Relaxed structures from a DFT study of atomic H adsorbed on Ir(111) precovered with 21.3 B per nm²

They can include metastable forms and reference structures, such as a clean host or a free molecule. Learned potentials proposed many of the starting structures, and made any amorphous part.

A slab (B22HIr96), relaxed in rev-vdW-DF2 with the first 64 atoms held:
119
Lattice="10.9144 0 0 -5.4572 9.4522 0 0 0 27.5" pbc="T T F"
Ir 1.364 0.788 6
Ir 4.093 0.788 6
Ir 6.822 0.788 6
Ir 9.55 0.788 6
Ir 0 3.151 6
Ir 2.729 3.151 6
Ir 5.457 3.151 6
Ir 8.186 3.151 6
Ir -1.364 5.514 6
Ir 1.364 5.514 6
Ir 4.093 5.514 6
Ir 6.822 5.514 6
Ir -2.729 7.877 6
Ir 0 7.877 6
Ir 2.729 7.877 6
Ir 5.457 7.877 6
Ir 0 0 8.228
Ir 2.729 0 8.228
Ir 5.457 0 8.228
Ir 8.186 0 8.228
Ir -1.364 2.363 8.228
Ir 1.364 2.363 8.228
Ir 4.093 2.363 8.228
Ir 6.822 2.363 8.228
Ir -2.729 4.726 8.228
Ir 0 4.726 8.228
Ir 2.729 4.726 8.228
Ir 5.457 4.726 8.228
Ir -4.093 7.089 8.228
Ir -1.364 7.089 8.228
Ir 1.364 7.089 8.228
Ir 4.093 7.089 8.228
Ir 0 1.575 10.456
Ir 2.729 1.575 10.456
Ir 5.457 1.575 10.456
Ir 8.186 1.575 10.456
Ir -1.364 3.938 10.456
Ir 1.364 3.938 10.456
Ir 4.093 3.938 10.456
Ir 6.822 3.938 10.456
Ir -2.729 6.301 10.456
Ir 0 6.301 10.456
Ir 2.729 6.301 10.456
Ir 5.457 6.301 10.456
Ir -4.093 8.665 10.456
Ir -1.364 8.665 10.456
Ir 1.364 8.665 10.456
Ir 4.093 8.665 10.456
Ir 1.364 0.788 12.684
Ir 4.093 0.788 12.684
Ir 6.822 0.788 12.684
Ir 9.55 0.788 12.684
Ir 0 3.151 12.684
Ir 2.729 3.151 12.684
Ir 5.457 3.151 12.684
Ir 8.186 3.151 12.684
Ir -1.364 5.514 12.684
Ir 1.364 5.514 12.684
Ir 4.093 5.514 12.684
Ir 6.822 5.514 12.684
Ir -2.729 7.877 12.684
Ir 0 7.877 12.684
Ir 2.729 7.877 12.684
Ir 5.457 7.877 12.684
Ir -0.005 4.748 14.849
Ir 2.721 0 14.884
Ir 5.468 0.005 14.888
Ir -1.35 2.37 14.874
Ir 1.356 2.373 14.888
Ir 4.085 2.359 14.918
Ir 6.822 2.373 14.898
Ir 2.724 4.713 14.937
Ir 5.448 4.742 14.897
Ir 8.175 4.699 14.876
Ir -1.363 7.086 14.872
Ir 1.378 7.1 14.912
Ir 6.814 7.063 14.868
Ir 5.458 9.431 14.925
Ir 8.196 0.002 14.954
Ir 4.086 7.083 15.012
B 8.16 3.742 16.703
Ir -2.68 6.164 17.043
Ir 0.075 1.489 17.129
Ir 5.475 1.525 17.135
Ir 1.104 3.893 17.115
Ir -0.044 6.315 17.106
Ir -1.341 8.653 17.053
Ir 8.232 1.653 17.234
Ir 4.293 3.861 17.153
Ir -3.999 8.592 17.216
Ir 2.778 6.229 17.327
Ir 5.448 6.293 17.254
Ir 1.4 8.65 17.256
Ir 4.146 8.644 17.324
Ir 2.76 1.606 17.386
Ir -1.334 3.859 18.344
B 2.634 3.403 18.384
Ir 6.837 3.785 18.455
B -3.911 6.918 18.491
B 1.296 6.822 18.682
B 9.704 1.921 18.815
B -2.458 9.407 18.821
B 1.359 0.414 18.921
B 5.752 0.404 18.935
B 6.757 1.792 18.906
B 1.832 4.922 18.913
B 5.071 4.851 18.918
B 10.623 0.426 18.992
B 3.48 4.801 19.001
B 8.913 0.351 19.058
B 0.203 5.253 19.085
B -2.91 5.586 19.171
B -0.969 8.689 19.237
B -0.359 7.038 19.29
B 7.343 0.124 19.548
B 0.783 8.321 19.497
B -1.342 5.663 19.557
B 6.346 5.784 19.615
H 5.908 6.099 20.69

A slab (B22HIr96), relaxed in rev-vdW-DF2 with the first 64 atoms held:
119
Lattice="10.9144 0 0 -5.4572 9.4522 0 0 0 27.5" pbc="T T F"
Ir 1.364 0.788 6
Ir 4.093 0.788 6
Ir 6.822 0.788 6
Ir 9.55 0.788 6
Ir 0 3.151 6
Ir 2.729 3.151 6
Ir 5.457 3.151 6
Ir 8.186 3.151 6
Ir -1.364 5.514 6
Ir 1.364 5.514 6
Ir 4.093 5.514 6
Ir 6.822 5.514 6
Ir -2.729 7.877 6
Ir 0 7.877 6
Ir 2.729 7.877 6
Ir 5.457 7.877 6
Ir 0 0 8.228
Ir 2.729 0 8.228
Ir 5.457 0 8.228
Ir 8.186 0 8.228
Ir -1.364 2.363 8.228
Ir 1.364 2.363 8.228
Ir 4.093 2.363 8.228
Ir 6.822 2.363 8.228
Ir -2.729 4.726 8.228
Ir 0 4.726 8.228
Ir 2.729 4.726 8.228
Ir 5.457 4.726 8.228
Ir -4.093 7.089 8.228
Ir -1.364 7.089 8.228
Ir 1.364 7.089 8.228
Ir 4.093 7.089 8.228
Ir 0 1.575 10.456
Ir 2.729 1.575 10.456
Ir 5.457 1.575 10.456
Ir 8.186 1.575 10.456
Ir -1.364 3.938 10.456
Ir 1.364 3.938 10.456
Ir 4.093 3.938 10.456
Ir 6.822 3.938 10.456
Ir -2.729 6.301 10.456
Ir 0 6.301 10.456
Ir 2.729 6.301 10.456
Ir 5.457 6.301 10.456
Ir -4.093 8.665 10.456
Ir -1.364 8.665 10.456
Ir 1.364 8.665 10.456
Ir 4.093 8.665 10.456
Ir 1.364 0.788 12.684
Ir 4.093 0.788 12.684
Ir 6.822 0.788 12.684
Ir 9.55 0.788 12.684
Ir 0 3.151 12.684
Ir 2.729 3.151 12.684
Ir 5.457 3.151 12.684
Ir 8.186 3.151 12.684
Ir -1.364 5.514 12.684
Ir 1.364 5.514 12.684
Ir 4.093 5.514 12.684
Ir 6.822 5.514 12.684
Ir -2.729 7.877 12.684
Ir 0 7.877 12.684
Ir 2.729 7.877 12.684
Ir 5.457 7.877 12.684
Ir 2.721 0.006 14.881
Ir 5.464 -0.001 14.894
Ir -1.339 2.374 14.887
Ir 1.366 2.383 14.89
Ir 4.086 2.366 14.934
Ir 6.822 2.375 14.909
Ir -2.727 4.724 14.914
Ir 0.003 4.74 14.863
Ir 2.725 4.715 14.924
Ir 5.452 4.742 14.868
Ir -1.38 7.072 14.891
Ir 1.365 7.094 14.912
Ir 4.071 7.093 14.934
Ir 6.816 7.054 14.881
Ir -5.45 9.445 14.915
Ir 2.735 9.444 14.928
B 8.272 3.58 16.611
Ir 0.095 1.503 17.131
Ir 5.481 1.484 17.137
Ir -0.065 6.285 17.122
Ir 5.465 6.327 17.123
Ir -3.993 8.607 17.145
Ir -1.358 8.618 17.071
Ir 8.27 1.516 17.205
Ir 1.207 3.899 17.155
Ir 4.387 3.855 17.154
Ir -2.746 6.216 17.159
Ir 1.405 8.603 17.246
Ir 2.815 6.22 17.258
Ir 4.183 8.61 17.277
Ir 2.796 1.617 17.432
Ir 6.849 3.607 18.3
Ir -1.285 3.742 18.291
B 2.786 3.45 18.426
B 1.326 6.747 18.672
B 9.722 1.819 18.814
B 6.717 6.079 18.752
B -2.442 9.355 18.835
B 1.393 0.317 18.924
B 5.769 0.316 18.935
B 10.66 0.323 18.939
B 6.812 1.66 18.864
B 3.677 4.911 18.925
B 1.994 4.986 18.915
B 8.938 0.262 19.046
B 0.319 5.117 18.981
B 5.279 5.167 19.051
B -2.77 5.307 19.24
B -0.951 8.629 19.246
B -0.359 6.971 19.284
B 7.367 0.023 19.534
B -1.205 5.538 19.531
B 0.802 8.226 19.491
B 6.653 5.018 20.059
H 6.622 4.822 21.234

A slab (B22HIr96), relaxed in rev-vdW-DF2 with the first 64 atoms held:
119
Lattice="10.9144 0 0 -5.4572 9.4522 0 0 0 27.5" pbc="T T F"
Ir 1.364 0.788 6
Ir 4.093 0.788 6
Ir 6.822 0.788 6
Ir 9.55 0.788 6
Ir 0 3.151 6
Ir 2.729 3.151 6
Ir 5.457 3.151 6
Ir 8.186 3.151 6
Ir -1.364 5.514 6
Ir 1.364 5.514 6
Ir 4.093 5.514 6
Ir 6.822 5.514 6
Ir -2.729 7.877 6
Ir 0 7.877 6
Ir 2.729 7.877 6
Ir 5.457 7.877 6
Ir 0 0 8.228
Ir 2.729 0 8.228
Ir 5.457 0 8.228
Ir 8.186 0 8.228
Ir -1.364 2.363 8.228
Ir 1.364 2.363 8.228
Ir 4.093 2.363 8.228
Ir 6.822 2.363 8.228
Ir -2.729 4.726 8.228
Ir 0 4.726 8.228
Ir 2.729 4.726 8.228
Ir 5.457 4.726 8.228
Ir -4.093 7.089 8.228
Ir -1.364 7.089 8.228
Ir 1.364 7.089 8.228
Ir 4.093 7.089 8.228
Ir 0 1.575 10.456
Ir 2.729 1.575 10.456
Ir 5.457 1.575 10.456
Ir 8.186 1.575 10.456
Ir -1.364 3.938 10.456
Ir 1.364 3.938 10.456
Ir 4.093 3.938 10.456
Ir 6.822 3.938 10.456
Ir -2.729 6.301 10.456
Ir 0 6.301 10.456
Ir 2.729 6.301 10.456
Ir 5.457 6.301 10.456
Ir -4.093 8.665 10.456
Ir -1.364 8.665 10.456
Ir 1.364 8.665 10.456
Ir 4.093 8.665 10.456
Ir 1.364 0.788 12.684
Ir 4.093 0.788 12.684
Ir 6.822 0.788 12.684
Ir 9.55 0.788 12.684
Ir 0 3.151 12.684
Ir 2.729 3.151 12.684
Ir 5.457 3.151 12.684
Ir 8.186 3.151 12.684
Ir -1.364 5.514 12.684
Ir 1.364 5.514 12.684
Ir 4.093 5.514 12.684
Ir 6.822 5.514 12.684
Ir -2.729 7.877 12.684
Ir 0 7.877 12.684
Ir 2.729 7.877 12.684
Ir 5.457 7.877 12.684
Ir -0.001 4.749 14.846
Ir 2.724 0.002 14.89
Ir 5.467 0.009 14.891
Ir -1.348 2.374 14.882
Ir 1.358 2.37 14.889
Ir 4.083 2.373 14.946
Ir 6.822 2.376 14.911
Ir 2.722 4.715 14.94
Ir 5.447 4.743 14.901
Ir 8.174 4.702 14.87
Ir -1.365 7.087 14.87
Ir 1.386 7.105 14.896
Ir 6.804 7.07 14.861
Ir 2.741 9.449 14.938
Ir 5.457 9.434 14.927
Ir 4.086 7.082 15.001
B 8.139 3.666 16.655
Ir -2.658 6.176 17.014
Ir 0.075 1.486 17.139
Ir 5.47 1.512 17.141
Ir 1.093 3.884 17.115
Ir -0.042 6.294 17.078
Ir -1.337 8.629 17.055
Ir 8.248 1.572 17.22
Ir 4.294 3.857 17.194
Ir 5.48 6.263 17.228
Ir -3.995 8.584 17.225
Ir 1.391 8.612 17.239
Ir 2.778 6.224 17.332
Ir 4.156 8.621 17.323
Ir 2.767 1.602 17.423
Ir -1.35 3.866 18.341
B 2.614 3.42 18.403
Ir 6.854 3.703 18.383
B -3.863 6.937 18.504
B 9.683 1.927 18.82
B 1.247 6.691 18.765
B -2.453 9.383 18.819
B 5.744 0.315 18.925
B 1.358 0.447 18.902
B 6.762 1.701 18.879
B 1.792 4.935 18.893
B 10.621 0.431 19.003
B 3.459 4.834 18.995
B 5.054 4.875 19.038
B 8.913 0.325 19.064
B 0.116 5.287 19.088
B -2.764 5.577 19.122
B -0.99 8.609 19.249
B 6.443 5.62 19.315
B -0.476 6.945 19.288
B 7.337 0.06 19.532
B 0.789 8.229 19.466
B -1.331 5.508 20.022
H -1.304 5.237 21.193

A slab (B22HIr96), relaxed in rev-vdW-DF2 with the first 64 atoms held:
119
Lattice="10.9144 0 0 -5.4572 9.4522 0 0 0 27.5" pbc="T T F"
Ir 1.364 0.788 6
Ir 4.093 0.788 6
Ir 6.822 0.788 6
Ir 9.55 0.788 6
Ir 0 3.151 6
Ir 2.729 3.151 6
Ir 5.457 3.151 6
Ir 8.186 3.151 6
Ir -1.364 5.514 6
Ir 1.364 5.514 6
Ir 4.093 5.514 6
Ir 6.822 5.514 6
Ir -2.729 7.877 6
Ir 0 7.877 6
Ir 2.729 7.877 6
Ir 5.457 7.877 6
Ir 0 0 8.228
Ir 2.729 0 8.228
Ir 5.457 0 8.228
Ir 8.186 0 8.228
Ir -1.364 2.363 8.228
Ir 1.364 2.363 8.228
Ir 4.093 2.363 8.228
Ir 6.822 2.363 8.228
Ir -2.729 4.726 8.228
Ir 0 4.726 8.228
Ir 2.729 4.726 8.228
Ir 5.457 4.726 8.228
Ir -4.093 7.089 8.228
Ir -1.364 7.089 8.228
Ir 1.364 7.089 8.228
Ir 4.093 7.089 8.228
Ir 0 1.575 10.456
Ir 2.729 1.575 10.456
Ir 5.457 1.575 10.456
Ir 8.186 1.575 10.456
Ir -1.364 3.938 10.456
Ir 1.364 3.938 10.456
Ir 4.093 3.938 10.456
Ir 6.822 3.938 10.456
Ir -2.729 6.301 10.456
Ir 0 6.301 10.456
Ir 2.729 6.301 10.456
Ir 5.457 6.301 10.456
Ir -4.093 8.665 10.456
Ir -1.364 8.665 10.456
Ir 1.364 8.665 10.456
Ir 4.093 8.665 10.456
Ir 1.364 0.788 12.684
Ir 4.093 0.788 12.684
Ir 6.822 0.788 12.684
Ir 9.55 0.788 12.684
Ir 0 3.151 12.684
Ir 2.729 3.151 12.684
Ir 5.457 3.151 12.684
Ir 8.186 3.151 12.684
Ir -1.364 5.514 12.684
Ir 1.364 5.514 12.684
Ir 4.093 5.514 12.684
Ir 6.822 5.514 12.684
Ir -2.729 7.877 12.684
Ir 0 7.877 12.684
Ir 2.729 7.877 12.684
Ir 5.457 7.877 12.684
Ir -0.004 4.748 14.843
Ir 2.726 0.001 14.88
Ir 5.466 0.008 14.886
Ir -1.35 2.371 14.872
Ir 1.356 2.37 14.887
Ir 4.085 2.372 14.946
Ir 6.822 2.377 14.909
Ir 2.72 4.715 14.936
Ir 5.447 4.743 14.89
Ir 8.178 4.704 14.867
Ir -1.37 7.09 14.888
Ir 1.377 7.103 14.912
Ir 6.814 7.064 14.871
Ir 2.739 9.447 14.94
Ir 5.459 9.431 14.923
Ir 4.084 7.082 15.002
B 8.125 3.677 16.654
Ir -2.674 6.155 17.047
Ir 0.079 1.478 17.131
Ir 5.49 1.53 17.133
Ir 1.104 3.888 17.102
Ir -0.035 6.308 17.103
Ir -1.34 8.652 17.079
Ir 8.25 1.589 17.215
Ir 4.306 3.862 17.189
Ir 5.467 6.253 17.22
Ir -4.011 8.563 17.222
Ir 2.792 6.209 17.328
Ir 1.415 8.628 17.266
Ir 4.157 8.621 17.329
Ir 2.772 1.619 17.395
Ir -1.343 3.835 18.306
B 2.63 3.409 18.38
Ir 6.841 3.725 18.388
B -3.927 6.932 18.501
B 1.307 6.771 18.696
B -2.537 9.368 18.705
B 1.32 0.525 18.83
B 9.682 1.912 18.805
B 5.781 0.336 18.891
B 6.78 1.731 18.893
B 1.813 4.903 18.906
B 10.603 0.429 19.007
B 3.449 4.81 19.009
B 8.908 0.337 19.058
B 5.026 4.878 19.079
B 0.188 5.212 19.054
B -2.894 5.547 19.177
B -0.924 8.628 19.19
B -0.345 6.993 19.283
B 6.373 5.642 19.371
B 0.842 8.264 19.521
B 7.349 0.092 19.575
B -1.339 5.623 19.561
H -1.965 9.025 19.938

A slab (B22HIr96), relaxed in rev-vdW-DF2 with the first 64 atoms held:
119
Lattice="10.9144 0 0 -5.4572 9.4522 0 0 0 27.5" pbc="T T F"
Ir 1.364 0.788 6
Ir 4.093 0.788 6
Ir 6.822 0.788 6
Ir 9.55 0.788 6
Ir 0 3.151 6
Ir 2.729 3.151 6
Ir 5.457 3.151 6
Ir 8.186 3.151 6
Ir -1.364 5.514 6
Ir 1.364 5.514 6
Ir 4.093 5.514 6
Ir 6.822 5.514 6
Ir -2.729 7.877 6
Ir 0 7.877 6
Ir 2.729 7.877 6
Ir 5.457 7.877 6
Ir 0 0 8.228
Ir 2.729 0 8.228
Ir 5.457 0 8.228
Ir 8.186 0 8.228
Ir -1.364 2.363 8.228
Ir 1.364 2.363 8.228
Ir 4.093 2.363 8.228
Ir 6.822 2.363 8.228
Ir -2.729 4.726 8.228
Ir 0 4.726 8.228
Ir 2.729 4.726 8.228
Ir 5.457 4.726 8.228
Ir -4.093 7.089 8.228
Ir -1.364 7.089 8.228
Ir 1.364 7.089 8.228
Ir 4.093 7.089 8.228
Ir 0 1.575 10.456
Ir 2.729 1.575 10.456
Ir 5.457 1.575 10.456
Ir 8.186 1.575 10.456
Ir -1.364 3.938 10.456
Ir 1.364 3.938 10.456
Ir 4.093 3.938 10.456
Ir 6.822 3.938 10.456
Ir -2.729 6.301 10.456
Ir 0 6.301 10.456
Ir 2.729 6.301 10.456
Ir 5.457 6.301 10.456
Ir -4.093 8.665 10.456
Ir -1.364 8.665 10.456
Ir 1.364 8.665 10.456
Ir 4.093 8.665 10.456
Ir 1.364 0.788 12.684
Ir 4.093 0.788 12.684
Ir 6.822 0.788 12.684
Ir 9.55 0.788 12.684
Ir 0 3.151 12.684
Ir 2.729 3.151 12.684
Ir 5.457 3.151 12.684
Ir 8.186 3.151 12.684
Ir -1.364 5.514 12.684
Ir 1.364 5.514 12.684
Ir 4.093 5.514 12.684
Ir 6.822 5.514 12.684
Ir -2.729 7.877 12.684
Ir 0 7.877 12.684
Ir 2.729 7.877 12.684
Ir 5.457 7.877 12.684
Ir -0.004 4.748 14.844
Ir 2.725 0.001 14.88
Ir 5.47 0.011 14.882
Ir -1.347 2.37 14.88
Ir 1.35 2.371 14.892
Ir 4.083 2.375 14.945
Ir 6.825 2.378 14.904
Ir 2.72 4.717 14.938
Ir 5.448 4.745 14.892
Ir 8.178 4.704 14.865
Ir -1.37 7.083 14.878
Ir 1.378 7.103 14.913
Ir 6.812 7.069 14.877
Ir 5.462 9.434 14.916
Ir 2.74 9.451 14.94
Ir 4.085 7.087 15.006
B 8.134 3.69 16.659
Ir -2.674 6.151 17.05
Ir -1.324 8.645 17.041
Ir 5.483 1.525 17.129
Ir 1.104 3.891 17.106
Ir -0.039 6.308 17.102
Ir 0.118 1.458 17.173
Ir 8.258 1.6 17.205
Ir 4.301 3.869 17.188
Ir 5.47 6.254 17.22
Ir -3.983 8.55 17.232
Ir 2.787 6.219 17.338
Ir 1.411 8.638 17.27
Ir 2.806 1.621 17.399
Ir 4.157 8.603 17.355
Ir -1.344 3.848 18.315
B 2.627 3.412 18.383
Ir 6.837 3.728 18.389
B -3.919 6.934 18.514
B 1.287 6.811 18.682
B 1.398 0.537 18.757
B 9.679 1.915 18.798
B -2.455 9.363 18.79
B 5.727 0.367 18.908
B 10.532 0.394 18.935
B 6.765 1.736 18.885
B 1.804 4.907 18.911
B 8.838 0.346 19.04
B 3.441 4.82 19.01
B 5.021 4.875 19.074
B 0.185 5.231 19.07
B -2.9 5.542 19.182
B -0.989 8.655 19.238
B -0.367 7.012 19.292
B 6.365 5.645 19.368
B 0.759 8.298 19.519
B 7.296 0.103 19.583
B -1.347 5.635 19.565
H 0.603 0.304 19.853
